Relaxed structures from a DFT study of these cases:
- Ti (P63/mmc)
- pseudomorphic Ti on Al(110)

They can include metastable forms and reference structures, such as a clean host or a free molecule. Learned potentials proposed many of the starting structures, and made any amorphous part.

Whole layers (Al11Ti, net moment 1.5 μB), relaxed in r2SCAN+rVV10 with the first 3 atoms held:
12
Lattice="2.821 0 0 0 3.9895 0 0 0 36.1" pbc="T T F"
Al 0 0 2
Al 1.411 1.995 3.411
Al 0 0 4.821
Al 1.411 1.995 6.213
Al 0 0 7.638
Al 1.411 1.995 9.067
Al 0 0 10.476
Al 1.411 1.995 11.888
Al 0 0 13.283
Al 1.411 1.995 14.728
Al 0 0 16.148
Ti 1.411 1.995 17.453

Whole layers (Al11Ti, net moment 0.6 μB), relaxed in PBEsol with the first 3 atoms held:
12
Lattice="2.8386 0 0 0 4.0143 0 0 0 36.3245" pbc="T T F"
Al 0 0 2.012
Al 1.419 2.007 3.432
Al 0 0 4.851
Al 1.419 2.007 6.25
Al 0 0 7.679
Al 1.419 2.007 9.116
Al 0 0 10.532
Al 1.419 2.007 11.947
Al 0 0 13.351
Al 1.419 2.007 14.802
Al 0 0 16.264
Ti 1.419 2.007 17.487

Whole layers (Al11Ti, net moment 0.6 μB), relaxed in rev-vdW-DF2 with the first 3 atoms held:
12
Lattice="2.8594 0 0 0 4.0438 0 0 0 36.5913" pbc="T T F"
Al 0 0 2.027
Al 1.43 2.022 3.457
Al 0 0 4.887
Al 1.43 2.022 6.293
Al 0 0 7.731
Al 1.43 2.022 9.179
Al 0 0 10.603
Al 1.43 2.022 12.026
Al 0 0 13.438
Al 1.43 2.022 14.897
Al 0 0 16.378
Ti 1.43 2.022 17.592

Whole layers (Al11Ti, net moment 0.8 μB), relaxed in RPBE with the first 3 atoms held:
12
Lattice="2.8748 0 0 0 4.0656 0 0 0 36.7888" pbc="T T F"
Al 0 0 2.038
Al 1.437 2.033 3.476
Al 0 0 4.913
Al 1.437 2.033 6.329
Al 0 0 7.775
Al 1.437 2.033 9.231
Al 0 0 10.664
Al 1.437 2.033 12.097
Al 0 0 13.518
Al 1.437 2.033 14.986
Al 0 0 16.464
Ti 1.437 2.033 17.717

Whole layers (Al11Ti2), relaxed in PBEsol with the first 3 atoms held:
13
Lattice="2.8386 0 0 0 4.0143 0 0 0 36.3245" pbc="T T F"
Al 0 0 2.012
Al 1.419 2.007 3.432
Al 0 0 4.851
Al 1.419 2.007 6.258
Al 0.001 0 7.687
Al 1.42 2.007 9.127
Al 0.001 0 10.542
Al 1.421 2.008 11.969
Al 0.002 0.001 13.378
Al 1.421 2.008 14.816
Al 0.002 0.001 16.256
Ti 1.422 2.008 17.616
Ti 0.002 0.001 18.951

Whole layers (Al11Ti2), relaxed in rev-vdW-DF2 with the first 3 atoms held:
13
Lattice="2.8594 0 0 0 4.0438 0 0 0 36.5913" pbc="T T F"
Al 0 0 2.027
Al 1.43 2.022 3.457
Al 0 0 4.887
Al 1.43 2.022 6.302
Al 0 0 7.739
Al 1.43 2.022 9.191
Al 0 0 10.613
Al 1.43 2.022 12.05
Al 0 0 13.464
Al 1.43 2.022 14.91
Al 0 0 16.36
Ti 1.43 2.022 17.718
Ti 0 0 19.067

Whole layers (Al11Ti2), relaxed in RPBE with the first 3 atoms held:
13
Lattice="2.8748 0 0 0 4.0656 0 0 0 36.7888" pbc="T T F"
Al 0 0 2.038
Al 1.437 2.033 3.476
Al 0 0 4.913
Al 1.437 2.033 6.337
Al 0 0 7.784
Al 1.437 2.033 9.242
Al 0 0 10.674
Al 1.437 2.033 12.119
Al 0 0 13.544
Al 1.437 2.033 14.999
Al 0 0 16.465
Ti 1.437 2.033 17.837
Ti 0 0 19.217

Whole layers (Al11Ti2, net moment 0.6 μB), relaxed in r2SCAN+rVV10 with the first 3 atoms held:
13
Lattice="2.821 0 0 0 3.9895 0 0 0 36.1" pbc="T T F"
Al 0 0 2
Al 1.411 1.995 3.411
Al 0 0 4.821
Al 1.411 1.995 6.219
Al 0 0 7.646
Al 1.411 1.995 9.077
Al 0 0 10.489
Al 1.411 1.995 11.907
Al 0 0 13.31
Al 1.411 1.995 14.745
Al 0 0 16.182
Ti 1.411 1.995 17.538
Ti 0 0 18.947

Whole layers (Al11Ti2, net moment 3.2 μB), relaxed in r2SCAN+rVV10 with the first 3 atoms held:
13
Lattice="2.821 0 0 0 3.9895 0 0 0 36.1" pbc="T T F"
Al 0 0 2
Al 1.411 1.995 3.411
Al 0 0 4.821
Al 1.411 1.995 6.216
Al 0 0 7.643
Al 1.411 1.995 9.071
Al 0 0 10.48
Al 1.411 1.995 11.892
Al 0 0 13.296
Al 1.411 1.995 14.723
Al 0 0 16.231
Ti 1.411 1.995 17.44
Ti 1.411 0 19.122

Whole layers (Al11Ti2), relaxed in r2SCAN+rVV10 with the first 3 atoms held:
13
Lattice="2.821 0 0 0 3.9895 0 0 0 36.1" pbc="T T F"
Al 0 0 2
Al 1.411 1.995 3.411
Al 0 0 4.821
Al 1.411 1.995 6.228
Al 0 0 7.648
Al 1.411 1.995 9.079
Al 0 0 10.484
Al 1.411 1.995 11.933
Al 0 0 13.3
Al 1.411 1.995 14.818
Al 0 0 16.012
Ti 0 1.995 17.606
Ti 1.411 0 18.694

Whole layers (Al11Ti2, net moment 3.2 μB), relaxed in r2SCAN+rVV10 with the first 3 atoms held:
13
Lattice="2.821 0 0 0 3.9895 0 0 0 36.1" pbc="T T F"
Al 0 0 2
Al 1.411 1.995 3.411
Al 0 0 4.821
Al 1.411 1.995 6.225
Al 0 0 7.65
Al 1.411 1.995 9.08
Al 0 0 10.481
Al 1.411 1.995 11.932
Al 0 0 13.29
Al 1.411 1.995 14.859
Al 0 0 16.005
Ti 0 1.995 17.609
Ti 0 0 19.319

Whole layers (Al11Ti3), relaxed in PBEsol with the first 3 atoms held:
14
Lattice="2.8386 0 0 0 4.0143 0 0 0 36.3245" pbc="T T F"
Al 0 0 2.012
Al 1.419 2.007 3.432
Al 0 0 4.851
Al 1.418 2.007 6.261
Al 2.836 0 7.686
Al 1.415 2.008 9.122
Al 2.833 0.001 10.534
Al 1.413 2.008 11.968
Al 2.832 0.001 13.375
Al 1.413 2.008 14.822
Al 2.831 0.001 16.242
Ti 1.411 2.009 17.624
Ti 2.83 0.001 19.077
Ti 1.411 2.009 20.363

Whole layers (Al11Ti3), relaxed in rev-vdW-DF2 with the first 3 atoms held:
14
Lattice="2.8594 0 0 0 4.0438 0 0 0 36.5913" pbc="T T F"
Al 0 0 2.027
Al 1.43 2.022 3.457
Al 0 0 4.887
Al 1.43 2.022 6.304
Al 0 4.043 7.735
Al 1.43 2.021 9.184
Al 0 4.042 10.602
Al 1.43 2.019 12.049
Al 0 4.041 13.46
Al 1.43 2.019 14.916
Al 0 4.04 16.344
Ti 1.43 2.018 17.729
Ti 0 4.04 19.189
Ti 1.43 2.018 20.48

Whole layers (Al11Ti3), relaxed in RPBE with the first 3 atoms held:
14
Lattice="2.8748 0 0 0 4.0656 0 0 0 36.7888" pbc="T T F"
Al 0 0 2.038
Al 1.437 2.033 3.476
Al 0 0 4.913
Al 1.437 2.033 6.34
Al 0 0 7.782
Al 1.437 2.033 9.237
Al 0 0 10.665
Al 1.437 2.033 12.117
Al 0 0 13.542
Al 1.437 2.032 15.007
Al 0 0 16.446
Ti 1.437 2.032 17.859
Ti 0 4.065 19.337
Ti 1.437 2.032 20.674

Whole layers (Al11Ti3, net moment 0.4 μB), relaxed in r2SCAN+rVV10 with the first 3 atoms held:
14
Lattice="2.821 0 0 0 3.9895 0 0 0 36.1" pbc="T T F"
Al 0 0 2
Al 1.411 1.995 3.411
Al 0 0 4.821
Al 1.411 1.995 6.224
Al 0 0 7.648
Al 1.411 1.994 9.077
Al 0 3.989 10.486
Al 1.411 1.994 11.911
Al 0 3.989 13.315
Al 1.411 1.994 14.759
Al 0 3.989 16.173
Ti 1.411 1.994 17.579
Ti 0 3.988 19.04
Ti 1.41 1.993 20.389

Whole layers (Al11Ti3, net moment 1.8 μB), relaxed in r2SCAN+rVV10 with the first 3 atoms held:
14
Lattice="2.821 0 0 0 3.9895 0 0 0 36.1" pbc="T T F"
Al 0 0 2
Al 1.411 1.995 3.411
Al 0 0 4.821
Al 1.411 1.994 6.222
Al 0 3.987 7.648
Al 1.411 1.991 9.075
Al 0 3.985 10.485
Al 1.411 1.989 11.911
Al 0 3.983 13.313
Al 1.411 1.987 14.754
Al 0 3.981 16.168
Ti 1.411 1.985 17.605
Ti 0 3.979 18.921
Ti 0 1.984 20.551

Whole layers (Al11Ti3, net moment 0.6 μB), relaxed in r2SCAN+rVV10 with the first 3 atoms held:
14
Lattice="2.821 0 0 0 3.9895 0 0 0 36.1" pbc="T T F"
Al 0 0 2
Al 1.411 1.995 3.411
Al 0 0 4.821
Al 1.411 1.994 6.221
Al 0 3.989 7.649
Al 1.411 1.994 9.08
Al 0 3.988 10.491
Al 1.411 1.993 11.905
Al 0 3.987 13.322
Al 1.411 1.992 14.753
Al 0 3.986 16.221
Ti 1.411 1.991 17.521
Ti 1.411 3.986 19.114
Ti 0 1.991 20.371

Whole layers (Al11Ti3, net moment 1.5 μB), relaxed in r2SCAN+rVV10 with the first 3 atoms held:
14
Lattice="2.821 0 0 0 3.9895 0 0 0 36.1" pbc="T T F"
Al 0 0 2
Al 1.411 1.995 3.411
Al 0 0 4.821
Al 1.411 1.996 6.219
Al 0 0.003 7.646
Al 1.411 1.999 9.076
Al 0 0.005 10.488
Al 1.411 2.002 11.903
Al 0 0.008 13.313
Al 1.411 2.005 14.733
Al 0 0.011 16.229
Ti 1.411 2.006 17.478
Ti 1.411 0.012 18.885
Ti 1.411 2.008 20.579

Whole layers (Al11Ti3), relaxed in r2SCAN+rVV10 with the first 3 atoms held:
14
Lattice="2.821 0 0 0 3.9895 0 0 0 36.1" pbc="T T F"
Al 0 0 2
Al 1.411 1.995 3.411
Al 0 0 4.821
Al 1.411 1.995 6.232
Al 0 0 7.657
Al 1.411 1.995 9.087
Al 0 0 10.499
Al 1.411 1.995 11.944
Al 0 0 13.317
Al 1.411 1.995 14.86
Al 0 0 16.036
Ti 0 1.995 17.644
Ti 1.411 0 18.906
Ti 0 1.995 20.35

Whole layers (Al11Ti3, net moment 1.8 μB), relaxed in r2SCAN+rVV10 with the first 3 atoms held:
14
Lattice="2.821 0 0 0 3.9895 0 0 0 36.1" pbc="T T F"
Al 0 0 2
Al 1.411 1.995 3.411
Al 0 0 4.821
Al 1.411 1.996 6.227
Al 0 0.002 7.648
Al 1.411 1.998 9.078
Al 0 0.004 10.485
Al 1.411 2 11.934
Al 0 0.006 13.3
Al 1.411 2.002 14.83
Al 0 0.008 16.012
Ti 0 2.003 17.635
Ti 1.411 0.009 18.707
Ti 1.411 2.003 20.369

Whole layers (Al11Ti3, net moment 1.2 μB), relaxed in r2SCAN+rVV10 with the first 3 atoms held:
14
Lattice="2.821 0 0 0 3.9895 0 0 0 36.1" pbc="T T F"
Al 0 0 2
Al 1.411 1.995 3.411
Al 0 0 4.821
Al 1.411 1.994 6.227
Al 0 3.988 7.653
Al 1.411 1.993 9.085
Al 0 3.987 10.484
Al 1.411 1.992 11.939
Al 0 3.986 13.302
Al 1.411 1.99 14.864
Al 0 3.984 16.019
Ti 0 1.989 17.659
Ti 0 3.983 19.251
Ti 1.411 1.989 20.375

Whole layers (Al11Ti3, net moment 1.7 μB), relaxed in r2SCAN+rVV10 with the first 3 atoms held:
14
Lattice="2.821 0 0 0 3.9895 0 0 0 36.1" pbc="T T F"
Al 0 0 2
Al 1.411 1.995 3.411
Al 0 0 4.821
Al 1.411 1.995 6.226
Al 0 0 7.653
Al 1.411 1.994 9.084
Al 0 3.989 10.491
Al 1.411 1.994 11.932
Al 0 3.989 13.304
Al 1.411 1.994 14.848
Al 0 3.989 16.039
Ti 0 1.994 17.64
Ti 0 3.989 19.153
Ti 0 1.994 20.784

Whole layers (Al11Ti), relaxed in r2SCAN+rVV10 with the first 3 atoms held:
12
Lattice="2.821 0 0 0 3.9895 0 0 0 36.1" pbc="T T F"
Al 0 0 2
Al 1.411 1.995 3.411
Al 0 0 4.821
Al 1.411 1.995 6.206
Al 0 0 7.626
Al 1.411 1.995 9.038
Al 0 0 10.455
Al 1.411 1.995 11.837
Al 0 0 13.275
Al 1.411 1.995 14.66
Ti 0 0 16.06
Al 1.411 1.995 17.351

Whole layers (Al11Ti), relaxed in PBEsol with the first 3 atoms held:
12
Lattice="2.8386 0 0 0 4.0143 0 0 0 36.3245" pbc="T T F"
Al 0 0 2.012
Al 1.419 2.007 3.432
Al 0 0 4.851
Al 1.419 2.007 6.24
Al 0 0 7.666
Al 1.419 2.007 9.08
Al 0 0 10.505
Al 1.419 2.007 11.886
Al 0 0 13.33
Al 1.419 2.007 14.715
Ti 0 0 16.097
Al 1.419 2.007 17.379

Whole layers (Al11Ti), relaxed in rev-vdW-DF2 with the first 3 atoms held:
12
Lattice="2.8594 0 0 0 4.0438 0 0 0 36.5913" pbc="T T F"
Al 0 0 2.027
Al 1.43 2.022 3.457
Al 0 0 4.887
Al 1.43 2.022 6.28
Al 0 0 7.716
Al 1.43 2.022 9.137
Al 0 0 10.573
Al 1.43 2.022 11.956
Al 0 0 13.408
Al 1.43 2.022 14.796
Ti 0 0 16.185
Al 1.43 2.022 17.473

Whole layers (Al11Ti), relaxed in RPBE with the first 3 atoms held:
12
Lattice="2.8748 0 0 0 4.0656 0 0 0 36.7888" pbc="T T F"
Al 0 0 2.038
Al 1.437 2.033 3.476
Al 0 0 4.913
Al 1.437 2.033 6.318
Al 0 0 7.761
Al 1.437 2.033 9.194
Al 0 0 10.635
Al 1.437 2.033 12.034
Al 0 0 13.493
Al 1.437 2.033 14.896
Ti 0 0 16.308
Al 1.437 2.033 17.604
